Relaxed structures from a DFT study of these cases:
- Al on In's site with added H near the interface of amorphous Al2O3 on bixbyite In2O3(001)
- Al on In's site near the interface of amorphous Al2O3 on bixbyite In2O3(001)

They can include metastable forms and reference structures, such as a clean host or a free molecule. Learned potentials proposed many of the starting structures, and made any amorphous part.

A periodic cell (Al45HIn47O138, charge +1), relaxed in r2SCAN:
231
Lattice="10.1571 0 0 0 10.1571 0 0 0 26.5713" pbc="T T T"
O 6.486 4.043 0.118
O 1.961 4.524 0.275
O 3.879 9.487 0.34
In 2.68 7.783 0.952
In 7.875 2.706 1.116
In 0.084 4.972 1.087
In 7.606 7.768 1.145
In 0.215 9.846 1.066
In 5.291 0.582 1.247
In 2.707 2.794 1.241
In 5.352 5.445 1.261
O 9.315 1.254 2.094
O 1.202 6.449 2.14
O 6.311 9.107 2.138
O 4.205 4.042 2.232
O 4.01 6.803 2.336
O 1.723 9.181 2.412
O 3.666 1.345 2.548
O 8.741 4.143 2.484
O 6.8 6.348 2.528
O 9.079 8.67 2.469
O 6.508 1.75 2.624
O 1.373 3.643 2.685
In 7.829 0.131 3.325
In 2.661 5.254 3.315
In 9.981 2.679 3.684
In 0.486 7.772 3.652
In 5.525 7.766 3.672
In 4.922 2.684 3.766
In 2.67 0.16 3.995
In 7.797 5.23 4.065
O 1.354 1.708 4.838
O 6.449 3.68 4.838
O 9.116 6.815 4.811
O 4.011 8.728 4.763
O 8.75 1.272 4.877
O 3.662 4.145 4.912
O 1.738 6.361 4.885
O 6.801 9.195 4.862
O 6.328 6.442 5.245
O 1.258 9.114 5.217
O 4.107 1.338 5.285
O 9.214 4.035 5.267
In 0.162 0.5 6.228
In 2.691 2.709 6.226
In 7.785 2.694 6.234
In 5.228 4.899 6.243
In 0.171 5.588 6.222
In 2.684 7.778 6.218
In 7.768 7.783 6.213
In 5.24 9.966 6.211
O 6.351 1.355 7.194
O 1.273 4.051 7.22
O 4.112 6.437 7.208
O 9.195 9.125 7.194
O 1.724 1.286 7.59
O 6.809 4.122 7.573
O 8.744 6.362 7.568
O 6.431 8.743 7.642
O 3.661 9.2 7.55
O 9.122 1.736 7.662
O 4.032 3.66 7.682
O 1.354 6.817 7.658
In 7.768 0.163 8.42
In 2.693 5.239 8.443
In 0.504 2.711 8.771
In 5.58 2.694 8.772
In 4.894 7.778 8.752
In 9.967 7.786 8.761
In 2.695 0.166 9.093
In 7.787 5.241 9.095
O 4.026 1.726 9.935
O 9.125 3.664 9.926
O 6.442 6.816 9.888
O 1.347 8.762 9.89
O 6.808 1.283 9.958
O 1.711 4.135 10.005
O 3.671 6.364 9.971
O 8.737 9.203 9.967
O 6.378 4.056 10.314
O 9.22 6.431 10.346
O 4.116 9.145 10.312
O 1.259 1.366 10.359
In 5.216 0.514 11.31
In 2.676 2.678 11.336
In 7.776 2.736 11.309
In 0.123 4.876 11.339
In 5.298 5.59 11.3
In 7.774 7.746 11.314
In 2.722 7.813 11.265
In 0.13 10.007 11.29
O 4.139 4.024 12.164
O 6.319 9.095 12.22
O 1.279 6.431 12.313
O 9.184 1.396 12.374
O 6.425 1.787 12.638
O 1.726 9.198 12.637
O 6.934 6.255 12.718
O 4.088 6.858 12.666
O 9.125 8.767 12.683
O 3.626 1.314 12.844
O 1.342 3.66 12.772
O 8.665 4.216 12.757
In 7.689 0.139 13.409
In 2.761 5.268 13.359
In 0.487 7.766 13.729
In 4.928 2.749 13.827
In 9.962 2.749 13.923
In 5.566 7.718 13.886
Al 7.829 5.228 14.106
In 2.585 0.064 14.271
O 3.961 4.37 14.805
O 8.919 6.85 14.825
O 6.991 8.951 14.845
O 6.768 3.625 14.969
O 4.196 9.02 14.958
O 1.026 1.364 15.054
O 8.658 1.129 15.196
O 5.78 1.282 15.21
O 6.462 6.144 15.21
O 2.168 6.292 15.202
O 9.23 4.245 15.26
O 1.078 8.854 15.439
H 9.493 6.522 15.622
Al 7.242 2.042 15.749
Al 7.863 7.986 15.937
Al 4.787 0.119 16.063
Al 10.094 0.138 16.059
O 3.322 1.114 16.224
Al 6.07 4.748 16.199
O 1.597 3.799 16.276
Al 3.051 4.911 16.254
Al 1.624 7.25 16.643
Al 1.898 2.034 16.694
Al 0.034 4.619 16.664
O 0.034 6.381 16.916
O 9.072 8.986 16.864
O 4.661 4.117 17.103
O 7.456 4.854 17.404
O 6.988 7.573 17.38
O 0.609 1.026 17.511
O 7.266 2.074 17.518
O 2.751 6.054 17.63
O 5.563 9.879 17.566
O 1.355 8.398 18.033
O 9.764 3.871 18.27
O 2.43 2.794 18.405
Al 7.973 3.443 18.43
Al 7.547 6.292 18.424
Al 9.756 8.25 18.398
Al 4.165 3.212 18.536
Al 5.806 8.291 18.602
Al 6.474 0.821 18.692
O 4.081 7.958 18.912
Al 0.738 0.731 19.273
O 4.976 1.807 19.345
Al 1.093 3.592 19.341
Al 2.549 8.69 19.326
Al 3.277 6.178 19.396
O 6.2 6.624 19.447
O 8.905 6.959 19.403
O 6.772 9.424 19.607
O 9.678 9.599 19.602
O 2.427 0.25 19.722
O 6.916 3.937 19.723
O 4.258 4.56 19.653
O 7.689 1.478 19.99
O 0.3 2.211 20.171
O 1.846 4.909 20.211
O 2.09 7.333 20.321
Al 5.927 5.342 20.626
Al 8.18 9.877 20.678
Al 3.932 1.011 20.761
Al 6.494 2.588 20.916
O 4.275 6.263 21.216
Al 8.565 6.798 21.253
Al 3.704 4.237 21.427
O 3.097 2.479 21.49
Al 9.285 2.294 21.59
O 5.546 1.235 21.716
O 7.313 5.69 21.739
Al 1.657 6.172 21.657
O 5.451 3.952 21.791
O 7.891 8.387 21.786
O 3.731 9.512 21.755
O 9.154 0.562 22.012
O 10.045 6.128 22
O 7.768 2.966 22.095
Al 3.983 7.729 22.193
O 0.159 3.412 22.512
O 2.49 4.681 22.659
Al 1.835 2.869 22.82
O 1.484 0.986 22.925
O 2.399 7.363 22.87
Al 6.945 4.243 23.099
Al 2.93 0.011 23.193
Al 6.943 8.303 23.345
Al 10.155 0.092 23.398
Al 9.953 4.973 23.414
Al 5.734 1.199 23.47
O 5.219 7.756 23.48
O 0.108 8.588 23.949
O 6.907 10.036 23.971
O 4.107 0.943 24.105
O 6.169 2.744 24.156
O 8.432 4.678 24.177
O 6.126 5.41 24.164
O 7.953 7.386 24.433
Al 1.759 7.724 24.55
O 1.672 3.162 24.599
O 0.865 5.882 24.558
O 2.498 9.372 24.651
O 9.494 1.077 24.774
Al 4.832 6.372 24.892
Al 2.331 4.885 25.168
O 4.112 4.598 25.292
Al 7.487 5.807 25.271
Al 7.928 0.371 25.374
Al 9.448 7.792 25.396
O 3.138 6.826 25.455
Al 0.476 2.269 25.576
Al 5.274 3.284 25.574
Al 3.235 0.491 25.746
O 6.025 6.747 26.289
O 0.883 8.088 26.319
O 8.613 9.167 26.307
O 4.226 2.022 26.428
O 1.598 1.185 26.527
O 6.943 1.193 26.513
O 8.796 6.356 26.543
O 9.595 3.242 26.558

A periodic cell (Al45HIn47O138, net moment 1 μB), relaxed in r2SCAN:
231
Lattice="10.1571 0 0 0 10.1571 0 0 0 26.5713" pbc="T T T"
O 9.578 3.175 0.004
O 6.586 4.024 0.114
O 1.953 4.508 0.179
O 3.874 9.425 0.317
In 2.655 7.739 0.937
In 0.101 4.933 1.045
In 7.591 7.718 1.135
In 0.198 9.81 1.081
In 7.876 2.671 1.153
In 2.714 2.804 1.189
In 5.306 5.394 1.184
In 5.264 0.542 1.252
O 9.301 1.222 2.108
O 1.183 6.426 2.12
O 6.304 9.08 2.117
O 4.196 4.013 2.22
O 3.989 6.769 2.293
O 9.057 8.638 2.45
O 1.709 9.142 2.398
O 3.639 1.332 2.521
O 8.745 4.141 2.48
O 6.75 6.311 2.494
O 6.482 1.725 2.621
O 1.362 3.631 2.634
In 7.812 0.114 3.33
In 2.639 5.242 3.302
In 0.462 7.751 3.643
In 5.483 7.751 3.642
In 9.964 2.696 3.678
In 4.894 2.677 3.759
In 2.628 0.169 3.974
In 7.764 5.236 4.041
O 3.971 8.735 4.73
O 1.323 1.728 4.825
O 6.41 3.699 4.822
O 9.07 6.829 4.801
O 6.753 9.203 4.84
O 8.713 1.292 4.871
O 3.626 4.155 4.898
O 1.702 6.363 4.869
O 6.287 6.457 5.223
O 1.208 9.134 5.192
O 4.055 1.355 5.266
O 9.182 4.054 5.255
In 0.12 0.527 6.222
In 2.647 2.736 6.223
In 7.745 2.73 6.222
In 5.182 4.932 6.231
In 0.118 5.615 6.219
In 2.632 7.806 6.196
In 7.715 7.806 6.201
In 5.192 9.99 6.183
O 6.289 1.401 7.169
O 1.222 4.085 7.222
O 4.056 6.474 7.195
O 9.136 9.162 7.171
O 3.591 9.253 7.523
O 1.659 1.335 7.582
O 6.766 4.165 7.569
O 8.693 6.397 7.57
O 1.295 6.86 7.641
O 6.369 8.786 7.615
O 9.069 1.788 7.664
O 3.978 3.71 7.673
In 7.698 0.222 8.382
In 2.628 5.287 8.433
In 4.803 7.848 8.721
In 9.904 7.83 8.748
In 0.439 2.773 8.78
In 5.533 2.751 8.759
In 2.629 0.226 9.083
In 7.724 5.299 9.101
O 6.345 6.876 9.83
O 3.96 1.806 9.919
O 1.261 8.83 9.87
O 8.654 9.274 9.92
O 6.753 1.347 9.95
O 9.066 3.737 9.974
O 1.639 4.217 10.023
O 3.569 6.444 9.969
O 6.318 4.123 10.325
O 4.031 9.209 10.303
O 1.208 1.446 10.361
O 9.136 6.513 10.382
In 5.169 5.665 11.25
In 7.619 7.877 11.23
In 0.024 10.105 11.245
In 5.142 0.599 11.281
In 2.635 2.776 11.334
In 7.713 2.803 11.32
In 2.614 7.885 11.269
In 0.056 4.951 11.383
O 4.086 4.117 12.193
O 6.184 9.19 12.242
O 9.118 1.497 12.377
O 1.216 6.466 12.408
O 6.365 1.863 12.631
O 6.753 6.377 12.587
O 8.944 8.893 12.602
O 1.559 9.248 12.6
O 3.968 6.965 12.701
O 3.601 1.4 12.824
O 1.301 3.722 12.811
O 8.662 4.358 12.943
In 2.734 5.339 13.435
In 7.56 0.215 13.467
In 0.155 7.776 13.626
In 9.979 2.739 13.922
In 4.94 2.807 13.873
Al 7.568 5.513 13.928
In 5.418 7.874 13.912
In 2.521 0.129 14.138
O 8.755 6.726 14.724
O 3.842 4.293 14.828
O 6.818 3.814 14.932
O 6.957 8.935 14.863
O 4.144 9.293 14.976
O 8.69 1.004 15.142
O 1.106 1.402 15.088
O 6.213 6.225 15.136
O 5.963 1.446 15.277
O 0.969 8.892 15.269
O 2.471 6.433 15.48
Al 7.521 2.248 15.767
O 9.137 3.343 15.828
H 8.931 4.285 15.833
Al 7.935 7.937 15.867
Al 10.071 0.187 16.048
Al 4.823 0.362 16.087
Al 6.132 4.855 16.214
O 1.596 3.917 16.34
Al 3.138 4.933 16.329
O 3.459 1.444 16.39
Al 1.498 7.576 16.392
Al 1.887 2.147 16.724
O 9.111 8.982 16.839
O 4.721 4.279 17.146
O 0.115 6.619 17.128
O 7.024 7.541 17.317
O 7.577 4.894 17.372
O 0.62 1.076 17.508
Al 0.803 5.045 17.501
O 7.418 2.104 17.565
O 5.561 9.913 17.556
O 1.489 8.573 17.871
O 2.477 5.623 17.978
Al 9.858 8.166 18.317
Al 8.169 3.511 18.416
Al 7.609 6.319 18.408
O 2.446 2.853 18.535
Al 4.205 3.227 18.526
Al 5.854 8.289 18.51
Al 6.561 0.831 18.659
O 9.986 4.095 18.668
O 4.122 7.815 18.775
Al 0.8 0.669 19.237
Al 2.656 8.69 19.175
O 5.056 1.834 19.333
O 6.25 6.601 19.426
O 8.931 6.965 19.417
Al 3.378 6.146 19.485
O 6.84 9.385 19.526
O 9.764 9.52 19.57
O 2.532 0.223 19.665
Al 1.279 3.496 19.746
O 7.032 3.912 19.697
O 4.334 4.542 19.698
O 7.734 1.402 20.029
O 2.046 7.353 20.142
O 0.355 2.071 20.241
Al 5.976 5.27 20.567
Al 8.233 9.835 20.636
Al 3.971 1.023 20.723
O 2.013 4.869 20.663
Al 6.561 2.553 20.889
O 4.294 6.28 21.21
Al 8.499 6.8 21.218
O 3.065 2.47 21.416
Al 1.519 6.419 21.53
Al 9.352 2.228 21.643
Al 3.735 4.248 21.56
O 5.554 1.226 21.706
O 7.301 5.666 21.733
O 3.771 9.463 21.734
O 5.516 3.912 21.769
O 7.862 8.38 21.767
O 9.181 0.492 22.028
O 9.993 6.154 21.957
O 7.834 2.936 22.096
Al 4.034 7.708 22.221
O 0.296 3.415 22.471
O 2.386 7.34 22.779
O 1.507 0.92 22.907
Al 1.952 2.777 22.936
Al 6.954 4.211 23.078
O 2.923 4.372 23.138
Al 2.95 10.108 23.164
Al 6.956 8.289 23.345
Al 0.023 0.029 23.406
Al 9.969 4.949 23.365
Al 5.727 1.176 23.459
O 5.245 7.73 23.499
O 0.123 8.519 23.922
O 6.896 10.013 23.972
O 4.09 0.921 24.075
O 8.454 4.649 24.138
O 6.177 2.712 24.151
O 6.128 5.36 24.156
O 0.937 5.806 24.443
O 7.966 7.347 24.409
Al 1.766 7.637 24.525
O 2.519 9.297 24.612
O 1.654 2.994 24.68
O 9.489 1.015 24.765
Al 4.875 6.339 24.917
Al 2.446 4.761 25.033
Al 7.508 5.756 25.262
O 3.173 6.765 25.341
Al 7.914 0.341 25.377
Al 9.447 7.761 25.387
Al 0.447 2.174 25.627
Al 5.357 3.216 25.628
O 4.236 4.593 25.587
Al 3.22 0.432 25.734
O 6.073 6.738 26.274
O 0.9 8.009 26.271
O 8.617 9.134 26.295
O 4.233 1.957 26.41
O 1.579 1.081 26.549
O 6.925 1.177 26.503
O 8.818 6.32 26.512

A periodic cell (Al45HIn47O138, net moment 1 μB), relaxed in r2SCAN:
231
Lattice="10.1571 0 0 0 10.1571 0 0 0 26.5713" pbc="T T T"
O 6.504 4.043 0.101
O 1.961 4.52 0.247
O 3.882 9.473 0.337
In 2.673 7.777 0.95
In 7.875 2.701 1.114
In 0.09 4.962 1.082
In 7.604 7.762 1.136
In 0.209 9.841 1.063
In 5.286 0.581 1.248
In 2.706 2.8 1.229
In 5.351 5.44 1.253
O 9.31 1.255 2.087
O 1.194 6.454 2.13
O 6.31 9.109 2.121
O 4.199 4.044 2.219
O 4.005 6.803 2.321
O 1.716 9.183 2.4
O 3.655 1.352 2.535
O 8.729 4.152 2.472
O 6.787 6.356 2.514
O 9.069 8.674 2.453
O 6.497 1.76 2.614
O 1.36 3.653 2.663
In 7.822 0.141 3.323
In 2.648 5.266 3.312
In 0.47 7.781 3.646
In 9.963 2.701 3.68
In 5.503 7.785 3.662
In 4.907 2.697 3.763
In 2.642 0.183 3.986
In 7.78 5.253 4.056
O 3.984 8.755 4.745
O 1.332 1.736 4.83
O 6.424 3.714 4.825
O 9.086 6.845 4.801
O 6.772 9.224 4.846
O 8.725 1.302 4.871
O 3.639 4.166 4.901
O 1.712 6.381 4.874
O 6.302 6.472 5.231
O 1.223 9.144 5.2
O 4.073 1.37 5.274
O 9.193 4.064 5.253
In 0.134 0.535 6.227
In 2.658 2.742 6.227
In 7.756 2.737 6.226
In 5.196 4.939 6.236
In 0.135 5.623 6.219
In 2.648 7.814 6.203
In 7.734 7.819 6.207
In 5.208 10.004 6.195
O 6.308 1.407 7.178
O 1.23 4.086 7.22
O 4.069 6.477 7.192
O 9.157 9.169 7.185
O 3.61 9.254 7.533
O 1.677 1.333 7.593
O 6.775 4.165 7.569
O 8.711 6.402 7.562
O 1.315 6.863 7.645
O 6.39 8.797 7.622
O 9.084 1.792 7.661
O 3.992 3.707 7.677
In 7.721 0.227 8.396
In 2.64 5.279 8.431
In 4.826 7.843 8.721
In 9.931 7.834 8.75
In 5.538 2.743 8.767
In 0.455 2.761 8.785
In 2.644 0.212 9.094
In 7.739 5.296 9.092
O 6.369 6.872 9.82
O 3.97 1.784 9.933
O 1.29 8.814 9.896
O 8.698 9.292 9.941
O 6.76 1.339 9.957
O 9.076 3.72 9.975
O 1.659 4.191 10.015
O 3.585 6.433 9.954
O 6.331 4.116 10.32
O 4.057 9.191 10.313
O 1.21 1.419 10.373
O 9.153 6.502 10.352
In 5.172 5.644 11.223
In 7.677 7.888 11.209
In 5.154 0.58 11.298
In 2.628 2.729 11.35
In 7.717 2.792 11.326
In 2.645 7.866 11.283
In 0.081 10.065 11.304
In 0.074 4.947 11.352
O 4.095 4.066 12.168
O 6.233 9.18 12.239
O 9.123 1.466 12.409
O 1.227 6.461 12.356
O 6.775 6.438 12.533
O 6.385 1.834 12.641
O 4.005 6.9 12.677
O 9.045 8.825 12.655
O 1.639 9.23 12.66
O 1.265 3.694 12.784
O 3.595 1.34 12.866
O 8.585 4.349 12.887
In 7.623 0.161 13.445
In 2.723 5.283 13.388
In 0.344 7.764 13.746
Al 7.623 5.594 13.822
In 4.932 2.742 13.868
In 9.934 2.747 13.943
In 5.472 7.804 13.873
In 2.552 0.081 14.268
O 8.825 6.704 14.704
O 3.874 4.269 14.803
O 7.032 8.853 14.841
O 6.302 6.008 15.042
O 4.127 9.003 15.026
O 1.051 1.417 15.11
O 6.824 3.479 15.084
H 9.364 5.136 15.081
O 5.816 1.147 15.182
O 8.69 1.103 15.227
O 2.199 6.258 15.267
O 1.086 8.859 15.418
O 9.552 4.248 15.472
Al 7.235 1.925 15.812
Al 8 7.9 15.894
Al 4.769 0.093 16.105
Al 10.122 0.133 16.093
Al 6.187 4.683 16.193
O 3.36 1.138 16.277
Al 3.151 4.924 16.292
O 1.721 3.837 16.49
Al 1.725 7.313 16.639
Al 1.939 2.044 16.761
Al 0.25 4.753 16.934
O 9.13 8.941 16.864
O 4.745 4.107 17.103
O 0.158 6.501 17.184
O 7.025 7.479 17.298
O 7.56 4.817 17.396
O 0.629 1.031 17.543
O 7.339 2.008 17.572
O 2.888 6.105 17.648
O 5.604 9.849 17.576
O 1.49 8.497 18.003
Al 9.89 8.087 18.344
Al 8.052 3.413 18.442
O 9.845 3.882 18.409
Al 7.598 6.258 18.41
O 2.515 2.714 18.509
Al 4.239 3.188 18.537
Al 5.879 8.25 18.561
Al 6.537 0.767 18.722
O 4.168 7.975 18.977
Al 0.773 0.64 19.28
Al 2.619 8.68 19.349
O 5.049 1.782 19.365
Al 3.415 6.207 19.402
O 6.224 6.562 19.401
O 8.918 6.907 19.427
Al 1.183 3.491 19.454
O 4.325 4.546 19.645
O 6.866 9.351 19.57
O 9.753 9.478 19.593
O 6.961 3.877 19.717
O 2.478 0.229 19.758
O 7.741 1.406 20.039
O 0.338 2.108 20.203
O 1.939 4.824 20.299
O 2.114 7.278 20.273
Al 5.964 5.283 20.602
Al 8.259 9.792 20.662
Al 3.951 0.993 20.765
Al 6.513 2.535 20.916
O 4.309 6.252 21.207
Al 8.589 6.752 21.25
Al 3.701 4.222 21.414
O 3.111 2.457 21.496
Al 9.291 2.227 21.588
Al 1.689 6.146 21.65
O 5.555 1.198 21.725
O 7.336 5.641 21.725
O 5.465 3.916 21.778
O 7.913 8.337 21.788
O 3.756 9.479 21.764
O 9.191 0.494 22.018
O 10.076 6.09 21.987
O 7.781 2.915 22.107
Al 4.016 7.707 22.199
O 0.178 3.378 22.487
O 2.539 4.658 22.719
Al 1.855 2.841 22.829
O 2.416 7.348 22.847
O 1.508 0.96 22.934
Al 6.956 4.208 23.092
Al 2.95 10.139 23.195
Al 6.967 8.276 23.345
Al 0.028 0.059 23.411
Al 9.969 4.938 23.402
Al 5.747 1.17 23.476
O 5.244 7.73 23.482
O 0.123 8.553 23.943
O 6.923 10.009 23.97
O 4.121 0.915 24.11
O 6.177 2.719 24.155
O 8.446 4.646 24.166
O 6.139 5.381 24.152
O 7.97 7.349 24.427
O 0.869 5.865 24.542
Al 1.767 7.696 24.538
O 1.669 3.14 24.598
O 2.506 9.345 24.649
O 9.507 1.055 24.77
Al 4.847 6.343 24.886
Al 2.349 4.869 25.136
O 4.129 4.576 25.302
Al 7.497 5.771 25.271
Al 7.938 0.354 25.372
O 3.149 6.798 25.422
Al 9.46 7.758 25.394
Al 0.478 2.252 25.578
Al 5.289 3.264 25.575
Al 3.237 0.474 25.747
O 6.032 6.731 26.274
O 0.892 8.063 26.308
O 8.623 9.145 26.292
O 4.231 2.009 26.421
O 1.603 1.168 26.518
O 6.949 1.181 26.504
O 8.8 6.335 26.54
O 9.596 3.228 26.552

A periodic cell (Al45HIn47O138, charge +1), relaxed in r2SCAN:
231
Lattice="10.1571 0 0 0 10.1571 0 0 0 26.5713" pbc="T T T"
O 6.503 4.06 0.104
O 1.965 4.532 0.264
O 3.885 9.493 0.326
In 2.684 7.793 0.947
In 7.881 2.717 1.108
In 0.091 4.98 1.081
In 7.608 7.777 1.138
In 0.217 9.855 1.059
In 5.293 0.591 1.238
In 2.713 2.804 1.232
In 5.353 5.453 1.25
O 9.317 1.264 2.082
O 1.205 6.461 2.128
O 6.313 9.117 2.123
O 4.209 4.051 2.22
O 4.012 6.811 2.325
O 1.725 9.19 2.4
O 3.667 1.355 2.536
O 8.743 4.156 2.473
O 6.798 6.359 2.515
O 9.08 8.682 2.457
O 6.508 1.762 2.611
O 1.373 3.655 2.672
In 7.829 0.144 3.315
In 2.661 5.264 3.307
In 0.483 7.781 3.642
In 9.98 2.693 3.675
In 5.522 7.779 3.66
In 4.92 2.695 3.757
In 2.665 0.174 3.983
In 7.793 5.243 4.052
O 4.005 8.742 4.747
O 1.351 1.722 4.827
O 6.445 3.697 4.82
O 9.109 6.829 4.795
O 6.795 9.209 4.843
O 8.747 1.287 4.862
O 3.656 4.156 4.9
O 1.73 6.372 4.871
O 6.32 6.456 5.23
O 1.251 9.129 5.2
O 4.097 1.353 5.27
O 9.21 4.049 5.251
In 0.157 0.515 6.217
In 2.684 2.723 6.219
In 7.781 2.712 6.218
In 5.22 4.915 6.231
In 0.16 5.601 6.21
In 2.672 7.792 6.202
In 7.758 7.796 6.198
In 5.231 9.983 6.191
O 6.341 1.376 7.165
O 1.259 4.061 7.21
O 4.093 6.451 7.186
O 9.188 9.136 7.172
O 3.642 9.222 7.531
O 1.713 1.302 7.583
O 9.117 1.754 7.645
O 6.803 4.137 7.551
O 8.734 6.373 7.551
O 1.34 6.832 7.641
O 6.414 8.767 7.611
O 4.022 3.678 7.67
In 7.758 0.181 8.385
In 2.67 5.248 8.428
In 4.864 7.806 8.718
In 9.952 7.791 8.748
In 0.496 2.722 8.772
In 5.573 2.708 8.756
In 2.677 0.179 9.089
In 7.774 5.251 9.081
O 6.413 6.837 9.813
O 6.801 1.288 9.926
O 4.014 1.74 9.915
O 9.117 3.674 9.922
O 3.635 6.392 9.942
O 1.327 8.771 9.881
O 8.72 9.22 9.929
O 1.695 4.146 10.003
O 6.366 4.068 10.289
O 9.194 6.439 10.336
O 4.089 9.155 10.301
O 1.248 1.372 10.365
In 5.236 5.615 11.225
In 7.723 7.786 11.248
In 5.205 0.523 11.285
In 2.676 2.699 11.327
In 7.775 2.735 11.29
In 2.686 7.817 11.266
In 0.107 10 11.281
In 0.094 4.885 11.361
O 4.131 4.057 12.142
O 6.288 9.109 12.228
O 1.28 6.42 12.3
O 9.189 1.381 12.388
O 6.844 6.264 12.542
O 6.418 1.782 12.577
O 9.073 8.757 12.627
O 4.061 6.909 12.666
O 1.661 9.162 12.653
O 3.633 1.333 12.826
O 1.333 3.661 12.777
O 8.641 4.153 12.784
In 7.669 0.141 13.428
In 2.771 5.295 13.373
In 0.338 7.694 13.716
In 4.986 2.785 13.796
In 10.032 2.677 13.9
Al 7.588 5.302 13.873
In 5.548 7.77 13.899
In 2.591 0.034 14.191
O 9.044 6.266 14.428
O 6.83 3.785 14.846
O 3.874 4.26 14.793
O 7.101 8.853 14.817
O 4.286 9.256 14.936
O 6.233 6.14 15.047
O 1.143 1.293 15.085
O 8.69 0.898 15.224
O 6.035 1.466 15.174
O 2.262 6.304 15.241
H 9.215 6.345 15.403
O 0.931 8.746 15.46
Al 7.609 2.295 15.716
O 9.169 3.399 15.7
Al 4.911 0.398 15.976
Al 10.14 0.104 16.087
Al 6.058 4.808 16.134
O 1.59 3.802 16.276
Al 3.05 4.916 16.258
O 3.511 1.337 16.393
Al 7.369 9.002 16.484
Al 1.493 7.16 16.635
Al 1.946 2.057 16.713
Al 10.14 4.485 16.693
O 10.089 6.252 16.807
O 4.679 4.189 17.091
O 9.002 9.187 17.113
O 7.462 4.9 17.345
O 6.015 9.989 17.262
O 6.868 7.618 17.386
O 0.688 1.013 17.532
O 7.366 2.145 17.514
O 2.674 6.009 17.683
O 1.313 8.345 18.034
Al 7.633 6.357 18.3
O 2.424 2.834 18.438
Al 7.99 3.524 18.414
O 9.764 3.943 18.392
Al 4.182 3.187 18.475
Al 9.761 8.347 18.508
Al 6.572 0.896 18.66
Al 5.832 8.16 18.776
O 4.111 8.037 18.864
Al 0.785 0.767 19.302
O 4.989 1.741 19.257
Al 2.551 8.67 19.289
Al 1.103 3.614 19.383
Al 3.219 6.091 19.414
O 6.31 6.565 19.448
O 8.917 7.013 19.389
O 4.273 4.513 19.648
O 6.748 9.452 19.579
O 2.458 0.229 19.71
O 6.91 3.905 19.716
O 9.733 9.645 19.72
O 7.712 1.457 20.022
O 0.337 2.221 20.216
O 1.881 4.912 20.264
O 2.125 7.33 20.322
Al 5.955 5.301 20.61
Al 3.96 0.99 20.728
Al 8.175 9.905 20.719
Al 6.535 2.585 20.932
O 4.314 6.275 21.167
Al 8.56 6.798 21.243
Al 3.727 4.2 21.421
O 3.119 2.454 21.485
Al 9.317 2.299 21.622
O 5.566 1.238 21.697
O 7.331 5.673 21.739
Al 1.673 6.179 21.681
O 3.76 9.509 21.748
O 5.472 3.941 21.795
O 7.867 8.389 21.77
O 10.051 6.138 21.989
O 9.135 0.577 22.065
O 7.798 2.979 22.103
Al 3.999 7.723 22.172
O 0.188 3.429 22.531
O 2.542 4.67 22.677
Al 1.863 2.865 22.829
O 1.491 0.985 22.913
O 2.421 7.362 22.868
Al 6.958 4.25 23.103
Al 2.943 0.014 23.176
Al 6.941 8.306 23.349
Al 0.015 0.092 23.414
Al 9.951 4.986 23.413
Al 5.737 1.204 23.46
O 5.223 7.752 23.471
O 0.117 8.581 23.939
O 6.906 10.04 23.968
O 4.112 0.951 24.091
O 6.178 2.747 24.148
O 8.438 4.684 24.183
O 6.132 5.415 24.159
O 7.96 7.386 24.424
O 0.884 5.878 24.539
Al 1.77 7.729 24.55
O 1.702 3.147 24.606
O 2.5 9.382 24.637
O 9.51 1.078 24.787
Al 4.838 6.377 24.888
Al 2.347 4.88 25.157
O 4.127 4.606 25.303
Al 7.489 5.81 25.276
Al 7.933 0.38 25.369
O 3.148 6.833 25.448
Al 9.451 7.798 25.392
Al 0.49 2.275 25.581
Al 5.288 3.288 25.57
Al 3.24 0.5 25.736
O 6.032 6.758 26.28
O 0.889 8.092 26.307
O 8.615 9.172 26.297
O 4.233 2.028 26.417
O 1.607 1.187 26.528
O 6.946 1.206 26.502
O 8.803 6.365 26.537
O 9.603 3.253 26.55
